Relaxed structures from a DFT study of MoCl5 adsorbed on hydroxylated monoclinic ZrO2(-111), with 4.5 bridging OH per nm²

They can include metastable forms and reference structures, such as a clean host or a free molecule. Learned potentials proposed many of the starting structures, and made any amorphous part.

A slab (Cl5H12MoO78Zr36, net moment 1 μB), relaxed in r2SCAN+rVV10 with the first 45 atoms held:
132
Lattice="11.9703 0 0 -4.9808 11.1149 0 0 0 31" pbc="T T F"
H 0.136 2.003 5.001
H 6.455 5.707 5.001
H 0.808 9.414 5
H 7.439 2.711 5.131
H 1.79 6.416 5.131
H -3.862 10.115 5.135
O -0.314 2.757 5.399
O 6.005 6.461 5.4
O 0.357 10.167 5.4
O 7.946 3.331 5.665
O 2.297 7.037 5.664
O -3.355 10.739 5.665
O 10.665 0.424 6.316
O 5.014 4.129 6.315
O -0.636 7.834 6.316
O 4.149 0.677 6.63
O 8.146 0.699 6.563
Zr 9.684 2.355 6.648
O -1.501 4.382 6.631
O 2.496 4.404 6.561
Zr 4.033 6.059 6.648
O -3.155 8.109 6.562
O 4.819 8.087 6.63
Zr -1.617 9.764 6.647
Zr 3.741 2.632 7.046
Zr -1.91 6.337 7.046
Zr 4.411 10.042 7.046
Zr 6.226 0.108 7.101
Zr 0.575 3.813 7.1
Zr 6.894 7.518 7.101
O 1.75 2.014 7.175
O 8.07 5.719 7.178
O 2.42 9.424 7.178
Zr 0.501 0.4 7.405
Zr 6.821 4.106 7.405
Zr 1.17 7.811 7.405
O 5.89 2.14 7.743
O 0.24 5.845 7.743
O 6.559 9.55 7.743
O -0.659 2.231 8.026
O 5.661 5.936 8.027
O 0.011 9.641 8.027
O 8.57 3.07 8.241
O 2.919 6.775 8.241
O -2.731 10.48 8.24
O 3.804 3.026 8.98
O -1.859 6.707 8.989
O 4.477 10.44 8.985
O 6.686 0.207 9.32
O 1.03 3.901 9.311
O 7.35 7.604 9.313
O 0.236 0.309 9.545
O 6.561 4.018 9.543
O 0.909 7.724 9.546
Zr -0.085 5.736 9.84
Zr 5.551 2.04 9.851
Zr 6.229 9.44 9.853
O 4.243 0.46 9.992
O -1.399 4.168 10.024
O 4.91 7.88 10.006
Zr -0.272 2.334 10.16
Zr 6.03 6.043 10.165
Zr 0.387 9.753 10.164
Zr 8.627 3.577 10.28
Zr 2.965 7.269 10.262
Zr -2.678 10.955 10.255
O 4.092 5.437 10.425
O -1.559 9.123 10.413
O 9.754 1.748 10.461
Zr 8.434 0.163 10.569
Zr 2.778 3.863 10.58
Zr -2.886 7.557 10.587
O 1.787 1.869 10.849
O 8.071 5.583 10.885
O 2.452 9.299 10.872
O 7.328 2.01 11.105
O 1.65 5.699 11.108
O -4.002 9.386 11.113
O 4.492 2.855 11.431
O -1.123 6.575 11.438
O 5.206 10.305 11.45
O -0.177 2.828 12.203
O 6.091 6.58 12.199
O 0.445 10.249 12.176
O 3.326 7.38 12.387
O -2.308 11.053 12.378
O 9.042 3.786 12.5
O 8.11 0.073 12.67
O 2.446 3.75 12.681
O -3.196 7.419 12.698
Zr 1.587 1.743 13
O 6.515 3.878 12.99
Zr 7.737 5.495 13.046
Zr 2.183 9.215 13.023
O 0.25 0.179 13.212
O 0.923 7.602 13.206
Zr 7.7 2.066 13.275
Zr 2.111 5.795 13.313
Zr -3.574 9.487 13.326
Zr 4.566 3.28 13.391
Zr -1.03 7.017 13.353
Zr 5.248 10.723 13.393
O 5.807 1.489 13.71
O 9.798 1.636 13.834
Zr -1.218 3.498 13.791
O 0.136 5.232 13.797
O 4.153 5.252 13.758
Zr 4.934 7.295 13.787
O -1.465 8.933 13.764
O 6.463 8.944 13.812
Zr -0.675 10.955 13.78
O 3.337 1.738 14.111
O 3.975 9.208 14.096
O -2.385 5.553 14.372
O 0.54 2.545 14.664
O 6.648 6.306 14.693
O 1.023 9.966 14.722
O 8.009 3.467 14.988
O 2.977 6.882 15.003
O -2.679 10.538 14.999
H 9.454 5.559 15.334
H 1.534 10.546 15.315
H 1.859 0.145 15.455
H 2.53 7.609 15.451
H 0.778 2.666 15.585
H 6.787 6.048 15.619
Cl 7.928 0.836 16.06
Cl 10.381 3.418 16.548
Cl 5.491 3.247 16.585
Mo 7.837 3.232 16.715
Cl 7.875 5.473 17.407
Cl 8.136 2.413 18.834

A slab (Cl5H12MoO78Zr36, net moment 1 μB), relaxed in r2SCAN+rVV10 with the first 45 atoms held:
132
Lattice="11.9703 0 0 -4.9808 11.1149 0 0 0 31" pbc="T T F"
H 0.136 2.003 5.001
H 6.455 5.707 5.001
H 0.808 9.414 5
H 7.439 2.711 5.131
H 1.79 6.416 5.131
H -3.862 10.115 5.135
O -0.314 2.757 5.399
O 6.005 6.461 5.4
O 0.357 10.167 5.4
O 7.946 3.331 5.665
O 2.297 7.037 5.664
O -3.355 10.739 5.665
O 10.665 0.424 6.316
O 5.014 4.129 6.315
O -0.636 7.834 6.316
O 4.149 0.677 6.63
O 8.146 0.699 6.563
Zr 9.684 2.355 6.648
O -1.501 4.382 6.631
O 2.496 4.404 6.561
Zr 4.033 6.059 6.648
O -3.155 8.109 6.562
O 4.819 8.087 6.63
Zr -1.617 9.764 6.647
Zr 3.741 2.632 7.046
Zr -1.91 6.337 7.046
Zr 4.411 10.042 7.046
Zr 6.226 0.108 7.101
Zr 0.575 3.813 7.1
Zr 6.894 7.518 7.101
O 1.75 2.014 7.175
O 8.07 5.719 7.178
O 2.42 9.424 7.178
Zr 0.501 0.4 7.405
Zr 6.821 4.106 7.405
Zr 1.17 7.811 7.405
O 5.89 2.14 7.743
O 0.24 5.845 7.743
O 6.559 9.55 7.743
O -0.659 2.231 8.026
O 5.661 5.936 8.027
O 0.011 9.641 8.027
O 8.57 3.07 8.241
O 2.919 6.775 8.241
O -2.731 10.48 8.24
O 3.786 3.007 8.994
O -1.841 6.729 8.984
O 4.474 10.456 8.968
O 6.689 0.206 9.314
O 1.03 3.889 9.318
O 7.348 7.593 9.317
O 0.243 0.325 9.538
O 6.569 4.024 9.549
O 0.915 7.73 9.553
Zr 5.544 2.043 9.833
Zr 6.224 9.434 9.842
Zr -0.085 5.739 9.852
O 4.244 0.475 9.998
O -1.405 4.172 10.001
O 4.909 7.861 9.996
Zr -0.262 2.324 10.17
Zr 6.022 6.046 10.198
Zr 0.392 9.759 10.157
Zr 8.635 3.581 10.261
Zr 2.97 7.257 10.277
Zr -2.684 10.995 10.26
O 4.074 5.426 10.417
O -1.542 9.144 10.444
O 9.754 1.741 10.473
Zr 8.457 0.143 10.57
Zr 2.756 3.848 10.612
Zr -2.87 7.57 10.557
O 1.778 1.879 10.92
O 8.1 5.588 10.893
O 2.44 9.313 10.903
O 7.29 2.001 11.109
O 1.636 5.682 11.109
O -3.982 9.407 11.055
O 5.143 10.218 11.382
O 4.567 2.929 11.45
O -1.131 6.573 11.456
O -0.196 2.941 12.181
O 6.071 6.488 12.234
O 0.459 10.319 12.183
O 8.982 3.669 12.433
O 3.317 7.336 12.394
O -2.295 11.066 12.382
O 8.256 0.156 12.734
O 2.434 3.753 12.723
O -3.184 7.507 12.666
O 0.123 0.246 12.863
Zr 7.823 5.532 13.045
Zr 2.169 9.183 13.035
Zr 1.523 1.713 13.155
Zr 7.623 2.099 13.201
O 0.879 7.637 13.158
Zr -3.596 9.533 13.222
Zr 2.114 5.819 13.315
Zr 4.563 3.312 13.396
O 6.601 3.899 13.403
Zr -1.101 7.068 13.39
Zr 5.279 10.597 13.385
O 6.462 8.916 13.612
Zr -1.199 3.751 13.677
O 5.818 1.502 13.778
O 0.161 5.307 13.835
O 4.155 5.253 13.845
Zr -0.653 10.977 13.754
Zr 4.939 7.257 13.926
O -1.549 9.013 13.929
O 3.961 9.146 14.013
O 3.393 1.78 14.094
O -2.346 5.509 14.129
O 9.414 2.161 14.43
O 0.294 2.579 14.707
O 6.759 6.342 14.709
O 1.051 9.991 14.714
O -3.09 10.974 14.735
O 2.875 6.888 14.992
H 9.359 1.75 15.317
H 1.618 10.436 15.374
O 5.865 10.927 15.429
H 2.496 7.585 15.538
H 0.179 2.21 15.599
H 7.065 6.61 15.581
H -3.363 10.904 15.663
Cl 8.218 0.268 16.53
Cl 5.242 8.205 16.574
Mo 5.63 10.649 17.138
Cl 11.067 1.784 17.659
Cl -4.157 10.067 17.681
Cl 4.672 10.15 19.159

A slab (H12O78Zr36), relaxed in r2SCAN+rVV10 with the first 45 atoms held:
126
Lattice="11.9703 0 0 -4.9808 11.1149 0 0 0 27" pbc="T T F"
H 0.136 2.003 5.001
H 6.455 5.707 5.001
H 0.808 9.414 5
H 7.439 2.711 5.131
H 1.79 6.416 5.131
H -3.862 10.115 5.135
O -0.314 2.757 5.399
O 6.005 6.461 5.4
O 0.357 10.167 5.4
O 7.946 3.331 5.665
O 2.297 7.037 5.664
O -3.355 10.739 5.665
O 10.665 0.424 6.316
O 5.014 4.129 6.315
O -0.636 7.834 6.316
O 4.149 0.677 6.63
O 8.146 0.699 6.563
Zr 9.684 2.355 6.648
O -1.501 4.382 6.631
O 2.496 4.404 6.561
Zr 4.033 6.059 6.648
O -3.155 8.109 6.562
O 4.819 8.087 6.63
Zr -1.617 9.764 6.647
Zr 3.741 2.632 7.046
Zr -1.91 6.337 7.046
Zr 4.411 10.042 7.046
Zr 6.226 0.108 7.101
Zr 0.575 3.813 7.1
Zr 6.894 7.518 7.101
O 1.75 2.014 7.175
O 8.07 5.719 7.178
O 2.42 9.424 7.178
Zr 0.501 0.4 7.405
Zr 6.821 4.106 7.405
Zr 1.17 7.811 7.405
O 5.89 2.14 7.743
O 0.24 5.845 7.743
O 6.559 9.55 7.743
O -0.659 2.231 8.026
O 5.661 5.936 8.027
O 0.011 9.641 8.027
O 8.57 3.07 8.241
O 2.919 6.775 8.241
O -2.731 10.48 8.24
O 3.803 3.033 8.977
O -1.856 6.726 8.991
O 4.467 10.422 8.993
O 6.684 0.199 9.321
O 1.044 3.902 9.31
O 7.351 7.609 9.321
O 0.241 0.306 9.547
O 6.552 4.023 9.54
O 0.916 7.734 9.547
Zr 5.565 2.033 9.841
Zr -0.088 5.739 9.837
Zr 6.229 9.44 9.85
O 4.236 0.456 9.982
O -1.387 4.171 9.963
O 4.917 7.872 10.028
Zr -0.287 2.339 10.156
Zr 8.618 3.59 10.248
Zr 6.042 6.04 10.193
Zr 0.381 9.756 10.169
Zr 2.971 7.267 10.265
Zr -2.679 10.955 10.262
O 9.747 1.74 10.421
O -1.557 9.128 10.444
O 4.097 5.427 10.455
Zr 8.431 0.183 10.589
Zr 2.766 3.86 10.567
Zr -2.892 7.544 10.606
O 1.762 1.873 10.879
O 8.077 5.596 10.886
O 2.449 9.299 10.895
O 7.322 2.013 11.086
O 1.653 5.712 11.108
O -4.002 9.383 11.136
O 4.457 2.8 11.414
O -1.11 6.572 11.444
O 5.219 10.313 11.453
O -0.253 2.78 12.205
O 6.122 6.574 12.231
O 0.457 10.314 12.193
O 9.137 3.79 12.305
O 3.36 7.38 12.405
O -2.327 11.066 12.396
O 8.128 0.099 12.7
O 2.432 3.765 12.685
O -3.176 7.404 12.73
O 6.493 3.906 12.861
Zr 1.517 1.771 13.013
Zr 2.219 9.249 13.02
Zr 7.815 5.407 13.103
O 0.955 7.638 13.224
O 0.264 0.173 13.305
Zr 7.716 2.195 13.326
Zr 4.563 3.277 13.33
Zr 2.121 5.804 13.315
Zr -3.546 9.472 13.336
Zr -0.987 7.029 13.356
Zr 5.262 10.695 13.394
Zr -1.386 3.473 13.78
O 0.18 5.235 13.817
O 4.18 5.214 13.823
Zr 4.981 7.268 13.78
O 6.49 8.898 13.833
O -1.433 8.958 13.766
Zr -0.692 10.975 13.781
O 5.843 1.595 13.919
O 9.816 1.551 13.942
O 3.313 1.759 14.099
O 3.99 9.205 14.13
O -2.264 5.641 14.411
O 8.417 3.589 14.618
O 0.408 2.586 14.762
O 6.679 6.22 14.786
O 1.062 10.023 14.753
O 2.981 6.856 15.03
O -2.644 10.533 15.03
H 0.921 3.255 15.228
H 9.309 5.398 15.256
H 1.565 10.644 15.291
H 1.871 0.161 15.429
H 6.499 5.54 15.443
H 2.528 7.613 15.42
